Relaxed structures from a DFT study of a Si dangling bond (backed by three O) near the interface of SiO2 on the polar faces of 4H-SiC

They can include metastable forms and reference structures, such as a clean host or a free molecule. Learned potentials proposed many of the starting structures, and made any amorphous part.

A reaction's end (C91H9O63Si120, charge +1), relaxed in HSE06:
283
Lattice="11.0972 0 0 -0.4268 11.089 0 -0.8096 0.6209 25.9901" pbc="T T T"
C 4.062 4.632 0.512
C 3.169 7.626 0.637
C 7.964 1.048 0.741
C 4.939 1.63 0.651
C 0.971 5.301 0.732
C 6.156 6.864 0.713
C 8.273 9.033 0.712
C 10.851 0.114 0.778
C 1.888 2.381 0.771
C 10.014 3.053 0.8
C 7.033 3.892 0.79
C 9.185 6.069 0.816
C 0.183 8.291 0.816
C 5.307 9.817 0.791
C 2.318 10.561 0.769
Si 3.63 2.896 1.24
Si 2.753 5.852 1.179
Si 5.738 5.13 1.305
Si 4.877 8.087 1.343
Si 7.034 10.329 1.282
Si 1.46 0.663 1.392
Si 6.598 2.177 1.361
Si 0.608 3.579 1.395
Si 8.737 4.321 1.402
Si -0.225 6.585 1.446
Si 7.854 7.322 1.359
Si 1.895 8.82 1.354
Si 9.982 9.501 1.388
Si 4.036 11.043 1.37
Si 9.633 1.366 1.508
C 2.751 5.844 3.13
C 6.594 2.152 3.245
C 3.622 2.898 3.168
C 5.727 5.113 3.203
C 7.876 7.321 3.241
C 4.877 8.074 3.225
C 1.905 8.806 3.24
C 7.034 10.314 3.199
C 4.035 11.037 3.248
C 1.469 0.669 3.27
C 9.601 1.389 3.342
C 0.619 3.61 3.272
C 8.736 4.358 3.272
C -0.222 6.572 3.298
C 9.999 9.522 3.268
Si 5.309 3.388 3.847
Si 2.342 4.126 3.824
Si 4.448 6.342 3.827
Si 6.591 8.573 3.839
Si 6.171 0.43 3.866
Si 3.185 1.18 3.861
Si 0.211 1.897 3.926
Si 8.298 2.634 3.896
Si 10.445 4.845 3.898
Si 7.437 5.596 3.859
Si 1.498 7.073 3.855
Si 9.581 7.805 3.893
Si 3.607 9.309 3.869
Si 0.618 10.027 3.885
Si 8.726 10.752 3.904
C 5.312 3.382 5.748
C 2.343 4.127 5.736
C 4.453 6.345 5.732
C 6.589 8.567 5.739
C 6.169 0.419 5.758
C 3.184 1.175 5.763
C 0.2 1.899 5.8
C 8.296 2.634 5.776
C 10.442 4.851 5.776
C 7.441 5.598 5.751
C 1.494 7.074 5.751
C 9.584 7.809 5.775
C 3.607 9.306 5.764
C 0.621 10.031 5.779
C 8.723 10.756 5.784
Si 1.481 0.67 6.403
Si 9.578 1.397 6.386
Si 6.585 2.14 6.378
Si 3.612 2.895 6.386
Si 0.64 3.631 6.381
Si 8.727 4.363 6.374
Si 5.728 5.113 6.36
Si 2.762 5.845 6.382
Si -0.216 6.58 6.371
Si 7.863 7.33 6.362
Si 4.884 8.069 6.37
Si 1.907 8.8 6.389
Si 10.01 9.533 6.399
Si 7.014 10.28 6.396
Si 4.036 11.028 6.389
C 5.725 5.116 8.246
C -0.212 6.585 8.25
C 7.861 7.337 8.241
C 1.478 0.674 8.295
C 9.576 1.395 8.26
C 6.58 2.131 8.263
C 3.612 2.89 8.288
C 0.644 3.632 8.262
C 8.73 4.361 8.255
C 2.758 5.845 8.283
C 4.885 8.068 8.268
C 1.906 8.8 8.282
C 10.01 9.539 8.285
C 7.013 10.284 8.29
C 4.034 11.025 8.289
Si 10.039 3.109 8.848
Si 6.99 3.862 8.835
Si 9.162 6.119 8.824
Si 7.873 0.922 8.913
Si 4.881 1.656 8.936
Si 1.909 2.405 8.922
Si 4.033 4.612 8.915
Si 1.052 5.35 8.91
Si 6.163 6.835 8.885
Si 3.187 7.569 8.912
Si 0.196 8.304 8.898
Si 8.295 9.05 8.901
Si 5.307 9.788 8.917
Si 2.33 10.527 8.911
Si -0.665 11.27 8.906
C 10.05 3.098 10.711
C 6.98 3.853 10.689
C 9.161 6.126 10.675
C 7.875 0.927 10.827
C 1.905 2.413 10.832
C 4.036 4.614 10.827
C 1.051 5.347 10.825
C 6.164 6.834 10.787
C 3.191 7.571 10.822
C 0.19 8.299 10.792
C 8.293 9.049 10.799
C 5.307 9.789 10.826
C 2.325 10.529 10.803
C -0.671 11.278 10.801
C 4.878 1.656 10.868
Si 8.73 4.359 11.09
Si 1.469 0.679 11.404
Si 9.585 1.43 11.449
Si 6.603 2.169 11.445
Si 5.768 5.098 11.387
Si -0.26 6.565 11.394
Si 7.88 7.304 11.383
Si 1.893 8.804 11.406
Si 10.011 9.546 11.392
Si 7.018 10.284 11.433
Si 3.597 2.905 11.494
Si 0.601 3.625 11.453
Si 2.764 5.848 11.451
Si 4.899 8.064 11.451
Si 4.019 11.005 11.468
C 8.736 4.343 12.815
C 1.472 0.68 13.266
C 5.813 5.089 13.278
C -0.288 6.535 13.301
C 7.896 7.274 13.286
C 1.873 8.8 13.286
C 10.012 9.56 13.268
C 7.016 10.282 13.329
C 9.578 1.456 13.431
C 6.617 2.183 13.383
C 0.56 3.629 13.411
C 2.786 5.865 13.37
C 4.915 8.062 13.406
C 4.017 10.989 13.398
C 3.577 2.926 13.465
Si 10.19 4.794 13.843
Si 7.638 5.439 13.792
Si 9.592 7.817 13.843
Si 8.354 2.885 13.871
Si 4.556 6.307 13.921
Si 1.417 7.077 13.886
Si 6.66 8.531 13.949
Si 0.613 10.049 13.877
Si 8.725 10.779 13.924
Si 6.168 0.435 13.956
Si 3.155 1.152 13.958
Si 0.219 1.876 13.988
Si 5.343 3.418 13.951
Si 2.24 4.199 14.035
Si 3.55 9.23 13.988
C 8.718 4.409 15.134
H 1.261 7.165 15.337
O 9.52 7.941 15.479
O 0.679 10.201 15.531
O 6.064 0.437 15.581
O 2.95 1.023 15.592
O 5.503 3.638 15.589
O 4.827 6.21 15.583
O 6.956 8.551 15.609
O 3.32 8.948 15.635
O 8.713 10.507 15.559
O 0.422 1.651 15.652
O 1.979 4.502 15.658
Si 8.473 9.001 16.119
Si 1.523 0.541 16.208
H 8.704 4.448 16.219
Si 5.182 4.907 16.52
H 5.176 7.733 16.933
Si 2.981 8.266 17.046
Si 6.215 0.81 17.123
H 10.392 1.783 17.065
Si 2.381 5.123 17.095
O 2.453 6.758 17.117
O 7.452 1.812 17.316
O 3.868 4.583 17.398
O 4.641 8.179 17.627
O 4.876 1.506 17.713
O 6.238 5.313 17.671
O 8.719 8.949 17.692
O 1.219 11.472 17.812
O 10.021 1.572 17.931
O 6.061 10.466 17.882
O 2.207 9.133 18.13
O 1.497 4.602 18.334
Si 8.614 2.174 18.384
O 8.7 3.794 18.523
O 8.921 6.489 18.718
Si 5.621 9.157 18.673
Si 8.392 7.997 18.945
Si 1.463 10.342 18.961
Si 4.533 2.226 19.128
O 6.76 8.109 19.054
O 2.975 2.612 19.267
Si 5.861 5.037 19.271
O 5.467 3.486 19.419
Si 8.684 5.08 19.504
O 0.052 9.963 19.621
Si 1.873 3.719 19.661
H 4.809 5.938 19.738
O 8.181 1.453 19.766
O 4.669 9.506 19.88
O 7.204 5.242 20.143
O 4.952 1.132 20.231
O 0.515 3.018 20.186
O 2.44 10.709 20.214
O 9.018 8.609 20.276
O 9.781 4.868 20.656
Si 4.005 10.77 20.667
Si 10.092 9.685 20.823
O 2.437 4.658 20.876
Si 8.681 1.168 21.274
Si -0.518 3.609 21.301
O 9.272 10.992 21.293
O 9.53 2.473 21.726
O 1.061 6.693 21.767
O -0.231 9.004 22.061
O 7.352 0.925 22.182
Si 1.662 5.245 22.187
O 4.568 10.639 22.168
O 0.419 4.216 22.489
Si 0.203 7.629 22.774
Si 5.634 11.517 23.055
O 9.977 6.791 23.222
O 2.545 5.487 23.514
O 5.194 1.547 23.795
O 1.156 7.924 24.047
O 8.838 4.461 24.121
O 4.142 3.698 24.237
O 9.747 2.029 24.332
O 5.078 6 24.322
O 3.938 8.193 24.283
O 6.675 8.252 24.3
O 2.381 10.124 24.344
O 6.171 10.654 24.288
O -0.001 11.254 24.348
O 2.624 1.589 24.379
O 8.712 10.379 24.353
Si 9.592 5.878 24.495
Si 3.692 5.169 24.622
Si 4.083 2.199 24.754
Si 5.318 7.519 24.839
Si 2.445 8.571 24.782
Si 7.317 9.675 24.851
Si 1.498 11.328 24.92
Si 9.632 11.631 24.908
Si 8.793 3.123 25.068
O -0.096 5.675 25.31
O 7.436 2.15 25.352
O 8.551 6.762 25.373
H 0.995 3.01 25.667
H 6.255 4.501 25.687
H -0.647 8.867 25.712
H 4.467 10.448 25.689

A reaction's end (C91H9O63Si120, charge +1), relaxed in HSE06:
283
Lattice="11.0972 0 0 -0.4268 11.089 0 -0.8096 0.6209 25.9901" pbc="T T T"
C 4.065 4.635 0.516
C 3.17 7.625 0.639
C 7.965 1.048 0.741
C 4.939 1.634 0.652
C 0.973 5.301 0.732
C 6.158 6.865 0.715
C 8.275 9.035 0.71
C 10.854 0.116 0.776
C 1.891 2.382 0.769
C 10.017 3.054 0.798
C 7.035 3.892 0.79
C 9.185 6.069 0.813
C 0.184 8.291 0.813
C 5.308 9.818 0.787
C 2.321 10.561 0.767
Si 3.631 2.897 1.243
Si 2.754 5.852 1.183
Si 5.741 5.131 1.308
Si 4.878 8.088 1.343
Si 7.035 10.329 1.283
Si 1.463 0.663 1.391
Si 6.6 2.177 1.362
Si 0.61 3.579 1.396
Si 8.738 4.322 1.402
Si -0.224 6.586 1.445
Si 7.856 7.324 1.359
Si 1.896 8.82 1.354
Si 9.984 9.502 1.388
Si 4.037 11.044 1.369
Si 9.634 1.367 1.509
C 2.75 5.843 3.13
C 6.593 2.152 3.244
C 3.621 2.899 3.167
C 5.727 5.113 3.203
C 7.876 7.321 3.238
C 4.877 8.074 3.223
C 1.904 8.806 3.238
C 7.033 10.314 3.197
C 4.035 11.037 3.245
C 1.469 0.669 3.267
C 9.601 1.389 3.34
C 0.619 3.61 3.269
C 8.735 4.358 3.27
C -0.223 6.573 3.295
C 9.999 9.523 3.265
Si 5.309 3.388 3.847
Si 2.341 4.126 3.825
Si 4.447 6.343 3.827
Si 6.59 8.573 3.839
Si 6.17 0.43 3.865
Si 3.185 1.18 3.86
Si 0.21 1.896 3.925
Si 8.297 2.634 3.895
Si 10.444 4.845 3.896
Si 7.437 5.596 3.858
Si 1.496 7.073 3.854
Si 9.581 7.805 3.892
Si 3.605 9.308 3.869
Si 0.618 10.027 3.884
Si 8.724 10.752 3.903
C 5.309 3.382 5.745
C 2.341 4.126 5.734
C 7.438 5.597 5.747
C 4.449 6.345 5.729
C 1.49 7.074 5.748
C 6.586 8.567 5.736
C 6.166 0.418 5.755
C 3.181 1.174 5.76
C 0.198 1.898 5.797
C 8.293 2.633 5.773
C 10.44 4.85 5.772
C 9.581 7.808 5.772
C 3.604 9.305 5.761
C 0.618 10.03 5.776
C 8.72 10.755 5.781
Si 1.478 0.669 6.401
Si 9.575 1.396 6.384
Si 6.581 2.139 6.375
Si 3.609 2.894 6.385
Si 0.637 3.63 6.379
Si 8.724 4.362 6.371
Si 5.725 5.113 6.358
Si 2.759 5.845 6.38
Si -0.22 6.58 6.369
Si 7.86 7.329 6.36
Si 4.88 8.068 6.368
Si 1.904 8.799 6.388
Si 10.007 9.533 6.397
Si 7.011 10.278 6.394
Si 4.032 11.027 6.388
C 8.725 4.36 8.249
C 5.719 5.115 8.241
C -0.218 6.584 8.245
C 7.855 7.335 8.236
C 1.473 0.672 8.291
C 9.571 1.393 8.256
C 6.574 2.129 8.257
C 3.606 2.888 8.283
C 0.639 3.631 8.256
C 2.753 5.844 8.278
C 4.88 8.067 8.264
C 1.901 8.799 8.279
C 10.005 9.537 8.281
C 7.008 10.282 8.285
C 4.027 11.023 8.285
Si 10.034 3.109 8.844
Si 6.984 3.861 8.829
Si 9.156 6.118 8.82
Si 7.867 0.921 8.908
Si 4.875 1.654 8.933
Si 1.902 2.403 8.918
Si 4.027 4.611 8.911
Si 1.046 5.348 8.905
Si 6.157 6.834 8.883
Si 3.182 7.568 8.911
Si 0.192 8.303 8.897
Si 8.29 9.048 8.897
Si 5.301 9.787 8.915
Si 2.325 10.525 8.912
Si -0.671 11.268 8.902
C 10.043 3.098 10.706
C 6.973 3.851 10.681
C 9.153 6.124 10.669
C 7.868 0.925 10.819
C 1.895 2.411 10.825
C 4.028 4.611 10.819
C 1.042 5.345 10.816
C 6.156 6.833 10.782
C 3.183 7.57 10.819
C 0.185 8.297 10.788
C 8.286 9.047 10.792
C 5.299 9.788 10.821
C 2.316 10.527 10.803
C -0.678 11.276 10.795
C 4.869 1.652 10.862
Si 8.722 4.358 11.083
Si 1.46 0.678 11.402
Si 9.577 1.429 11.44
Si 6.595 2.167 11.435
Si 0.594 3.624 11.45
Si 5.761 5.095 11.378
Si 2.753 5.845 11.444
Si -0.268 6.564 11.388
Si 7.872 7.301 11.379
Si 1.887 8.801 11.412
Si 10.003 9.544 11.387
Si 7.011 10.281 11.425
Si 3.587 2.902 11.485
Si 4.891 8.064 11.453
Si 4.01 11.001 11.471
C 8.726 4.342 12.809
C 1.458 0.679 13.265
C 5.803 5.082 13.266
C -0.298 6.533 13.292
C 7.888 7.27 13.281
C 1.865 8.797 13.29
C 10.003 9.559 13.26
C 7.011 10.28 13.316
C 9.568 1.457 13.418
C 6.606 2.18 13.372
C 3.563 2.919 13.444
C 0.553 3.629 13.414
C 2.771 5.859 13.352
C 4.908 8.06 13.399
C 4.005 10.983 13.403
Si 10.183 4.795 13.833
Si 7.624 5.439 13.781
Si 9.584 7.815 13.837
Si 6.161 0.428 13.937
Si 8.342 2.881 13.856
Si 5.322 3.409 13.931
Si 4.538 6.305 13.898
Si 1.408 7.072 13.885
Si 6.653 8.529 13.95
Si 0.604 10.045 13.877
Si 8.718 10.781 13.911
Si 3.142 1.15 13.954
Si 0.205 1.876 13.982
Si 2.24 4.196 14.035
Si 3.542 9.216 14.024
C 8.709 4.405 15.122
H 1.251 7.136 15.334
O 4.764 6.177 15.539
O 9.529 7.949 15.473
O 0.653 10.213 15.527
O 6.088 0.433 15.563
O 2.921 1.042 15.59
O 5.429 3.607 15.575
O 6.985 8.574 15.588
O 3.317 8.942 15.65
O 8.725 10.534 15.552
O 0.379 1.652 15.658
O 2.027 4.471 15.67
Si 8.483 9.019 16.101
Si 1.499 0.547 16.207
H 8.704 4.454 16.207
Si 5.126 4.912 16.467
H 10.408 2.05 16.981
Si 6.194 0.713 17.117
Si 2.393 5.144 17.102
O 2.395 6.758 17.097
Si 3.051 8.244 17.099
O 7.437 1.746 17.351
O 3.89 4.635 17.455
O 6.339 5.208 17.514
O 4.87 1.463 17.689
O 8.764 8.997 17.676
O 4.508 8.155 17.79
O 1.176 11.506 17.817
O 10.054 2.207 17.876
O 6.024 10.397 17.871
O 2.077 9.117 18.057
O 1.507 4.577 18.337
Si 8.566 2.192 18.383
Si 5.54 9.044 18.631
O 8.207 3.87 18.71
O 9.015 6.57 18.79
Si 6.578 4.495 18.919
Si 8.384 8.088 18.937
Si 1.469 10.333 18.928
O 6.78 8.082 19.005
Si 4.549 2.163 19.107
O 3.031 2.626 19.285
O 5.549 3.416 19.37
Si 1.914 3.723 19.662
Si 8.727 5.271 19.672
O 0.065 10.034 19.664
O 8.311 1.424 19.758
O 4.832 9.515 19.989
O 7.161 5.401 20.132
O 2.51 10.687 20.142
O 5.002 1.121 20.229
O 0.577 2.985 20.22
O 9.002 8.689 20.28
O 9.855 4.822 20.653
Si 4.057 10.745 20.664
O 2.463 4.664 20.881
Si -0.981 9.71 20.85
H 4.556 7.112 21.221
Si 8.713 1.16 21.313
Si -0.44 3.558 21.343
O 9.315 11.011 21.377
H 4.902 6.499 21.463
O 9.54 2.49 21.743
O 1.056 6.68 21.764
O -0.224 8.986 22.07
O 7.348 0.95 22.163
Si 1.7 5.254 22.193
O 4.527 10.694 22.206
O 0.467 4.204 22.516
Si 0.208 7.613 22.782
Si 5.632 11.54 23.061
O 9.977 6.769 23.211
O 2.566 5.519 23.519
O 5.233 1.587 23.818
O 8.844 4.453 24.114
O 1.157 7.905 24.055
O 4.115 3.702 24.233
O 9.75 2.026 24.327
O 5.095 5.994 24.334
O 3.939 8.181 24.287
O 6.676 8.258 24.3
O 2.374 10.108 24.341
O 6.188 10.665 24.276
O 0.005 11.261 24.344
O 2.644 1.572 24.37
O 8.721 10.376 24.353
Si 9.592 5.87 24.5
Si 3.7 5.177 24.634
Si 4.088 2.206 24.76
Si 5.324 7.519 24.843
Si 2.446 8.56 24.787
Si 7.321 9.679 24.85
Si 1.505 11.321 24.918
Si 9.638 11.629 24.911
Si 8.798 3.119 25.071
O -0.094 5.675 25.308
O 7.446 2.146 25.354
O 8.548 6.755 25.368
H 0.999 3.011 25.665
H 6.257 4.502 25.686
H -0.646 8.868 25.709
H 4.468 10.448 25.684
